Relaxed surfaces of CrRh3 (P-6m2)

Miller indices refer to the conventional cell with roughly a = 2.7 Å, c = 8.6 Å. A slab's termination, or an adsorbate's site, needn't be the most stable one. Unless it was free, the lattice is the bulk crystal's, which may come from another functional.

A (0001) slab (4 Cr and 12 Rh atoms), relaxed in r2SCAN with the first 8 atoms held:
16
Lattice="2.7183 0 0 0 4.665 0 0 0 29.2056" pbc="T T F"
Rh 0 1.557 11.271
Rh 1.359 3.889 11.271
Rh 0 0.008 13.492
Rh 1.359 2.34 13.492
Rh 0 1.557 15.713
Rh 1.359 3.889 15.713
Cr 1.359 2.321 17.764
Cr 0 4.653 17.764
Rh 0 1.559 7.234
Rh 1.359 3.891 7.234
Cr 1.359 2.315 9.222
Cr 0 4.648 9.222
Rh 0 1.568 19.821
Rh 1.359 3.901 19.821
Rh 0 0.02 22.005
Rh 1.359 2.352 22.005

A (10-10) slab (6 Cr and 18 Rh atoms, net moment 1.4 μB), relaxed in r2SCAN with the first 8 atoms held:
24
Lattice="2.7183 0 0 0 8.5434 0 0 0 26.7859" pbc="T T F"
Rh 0 2.051 11.835
Rh 0 6.493 11.835
Cr 1.359 0 12.599
Rh 1.359 4.272 12.618
Rh 1.359 2.051 14.168
Rh 1.359 6.493 14.168
Cr 0 0 14.931
Rh 0 4.272 14.951
Rh 0 2.067 7.26
Rh 0 6.476 7.26
Cr 1.359 0 7.882
Rh 1.359 4.272 7.941
Rh 1.359 2.035 9.523
Rh 1.359 6.509 9.523
Cr 0 0 10.269
Rh 0 4.272 10.275
Rh 0 2.039 16.514
Rh 0 6.505 16.514
Rh 1.359 4.272 17.234
Cr 1.359 0 17.25
Rh 1.359 2.056 18.853
Rh 1.359 6.488 18.853
Cr 0 0 19.526
Rh 0 4.272 19.456
